Relaxed point defects in SeO2 (P42/mbc)

Each is one defect in a periodic cell, named by the atoms that it adds and removes. Nearby atoms may have rearranged, and its site needn't be the most stable one. Unless it was free, the lattice is the bulk crystal's, which may come from another functional.

As in place of one Se atom (AsO32Se15, charge -1), loosely relaxed in r2SCAN+rVV10:
48
Lattice="0 8.2827 -5.0646 8.2827 0 -5.0646 -8.2827 0 -5.0646" pbc="T T T"
O -1.354 7.805 -12.939
Se 1.692 7.115 -12.669
O -1.106 5.407 -11.437
O 2.936 7.121 -11.361
O 4.619 5.512 -10.218
O -3.665 5.593 -10.207
Se -5.289 5.833 -10.172
Se 3.001 5.769 -10.167
Se -1.134 6.625 -10.098
O 0.487 6.87 -10.064
As 1.132 1.624 -9.982
O -0.592 1.447 -9.781
O -3.008 1.286 -8.88
O -1.21 5.283 -8.901
O 7.054 5.26 -8.902
O 1.275 3.096 -8.828
O 3.063 7.013 -8.839
O -5.26 7.058 -8.827
Se -1.516 1.163 -7.876
Se 1.702 7.122 -7.657
O -1.419 7.821 -7.684
O 1.434 0.45 -7.576
O -2.703 3.687 -7.57
Se -2.443 5.301 -7.566
Se 5.827 5.308 -7.577
Se 2.427 3.039 -7.528
O 5.556 3.698 -7.522
Se -5.936 2.986 -7.43
O -5.631 4.61 -7.374
O 2.733 4.658 -7.415
O -2.848 1.045 -6.386
O 5.332 1.134 -6.364
O -1.105 5.364 -6.368
O -7.288 2.86 -6.313
O 1.068 2.933 -6.315
O 2.911 7.174 -6.303
Se -2.974 2.353 -5.256
Se 5.287 2.485 -5.155
O -4.598 2.661 -5.243
O 3.671 2.756 -5.143
Se 1.156 1.735 -4.974
Se -1.152 6.612 -5.035
O 0.465 6.865 -5.001
O -0.447 1.392 -4.919
O -3.039 1.186 -3.822
O 1.199 3.087 -3.786
O 1.444 0.449 -2.665
Se -1.719 1.157 -2.629

As in place of one Se atom (AsO32Se15, charge +1), loosely relaxed in r2SCAN+rVV10:
48
Lattice="0 8.2827 -5.0646 8.2827 0 -5.0646 -8.2827 0 -5.0646" pbc="T T T"
Se 1.748 7.332 -12.695
O -1.338 7.792 -12.621
O -1.102 5.333 -11.381
O 3.033 7.198 -11.403
O 4.378 5.194 -10.287
O -3.664 5.744 -10.181
Se 2.87 5.849 -10.224
Se -5.286 6.01 -10.16
O 0.117 1.327 -10.144
As 1.435 2.282 -10.142
Se -1.147 6.598 -10.077
O 0.456 6.943 -10.059
O -2.88 1.104 -8.86
O 1.565 3.427 -8.859
O -5.285 7.334 -8.893
O 6.932 5.034 -8.841
O -1.171 5.271 -8.843
O 3.116 6.968 -8.85
O -5.461 4.771 -8.019
Se -5.759 3.174 -7.867
O -2.786 3.574 -7.687
Se 1.742 7.263 -7.672
O -1.381 7.843 -7.725
Se -1.665 1.1 -7.555
Se -2.484 5.191 -7.599
O 1.491 0.667 -7.521
Se 5.798 5.197 -7.458
Se 2.542 3.153 -7.31
O 5.499 3.582 -7.3
O 2.84 4.749 -7.156
O -6.831 3.404 -6.392
O 2.917 7.352 -6.352
O -3.068 0.934 -6.295
O 1.059 3.021 -6.346
O -1.231 5.138 -6.318
O 5.513 1.076 -6.243
O -5.224 1.566 -5.178
O -0.635 1.514 -5.056
Se 0.998 1.691 -5.07
Se -3.524 2.094 -5.099
O 3.707 2.624 -5.066
Se 5.345 2.431 -5.041
Se -1.22 6.375 -4.997
O 0.375 6.672 -4.95
O 1.076 3.023 -3.827
O -3.227 1.135 -3.701
O 1.528 0.597 -2.822
Se -1.676 1.156 -2.578

As in place of one Se atom (AsO32Se15, atomic moments summing to 0.8 μB), relaxed in r2SCAN+rVV10:
48
Lattice="0 8.2827 -5.0646 8.2827 0 -5.0646 -8.2827 0 -5.0646" pbc="T T T"
Se 1.742 7.19 -12.816
O -1.371 7.807 -12.72
O -1.086 5.339 -11.445
O 2.883 7.273 -11.431
O -3.636 5.526 -10.274
O 4.592 5.602 -10.279
Se -5.253 5.792 -10.239
Se 2.98 5.891 -10.227
Se -1.136 6.577 -10.133
O 0.472 6.881 -10.08
O -0.554 1.394 -9.879
As 1.077 1.775 -9.944
O -1.203 5.239 -8.91
O 7.085 5.234 -8.916
O -5.169 6.999 -8.878
O 3.038 7.094 -8.887
O -3.052 1.189 -8.824
O 1.288 3.141 -8.801
O 1.533 0.549 -7.908
Se 1.701 7.151 -7.658
Se -1.679 1.134 -7.639
O -2.745 3.66 -7.565
O 5.562 3.657 -7.563
Se -2.448 5.271 -7.602
Se 5.854 5.269 -7.595
O -1.419 7.796 -7.635
Se -5.872 3.007 -7.484
Se 2.477 3.046 -7.478
O -5.62 4.63 -7.441
O 2.753 4.667 -7.404
O -1.114 5.33 -6.377
O -2.936 1.069 -6.307
O 5.319 1.099 -6.305
O -7.215 2.879 -6.313
O 1.104 2.922 -6.302
O 2.941 7.167 -6.342
Se -3.03 2.39 -5.103
Se 5.272 2.42 -5.072
O -4.654 2.658 -5.123
O 3.658 2.72 -5.102
Se -1.123 6.57 -5.069
O -0.483 1.425 -4.955
Se 1.133 1.707 -4.965
O 0.495 6.841 -5.045
O -3.04 1.173 -3.768
O 1.195 3.047 -3.765
O 1.428 0.481 -2.609
Se -1.711 1.126 -2.545
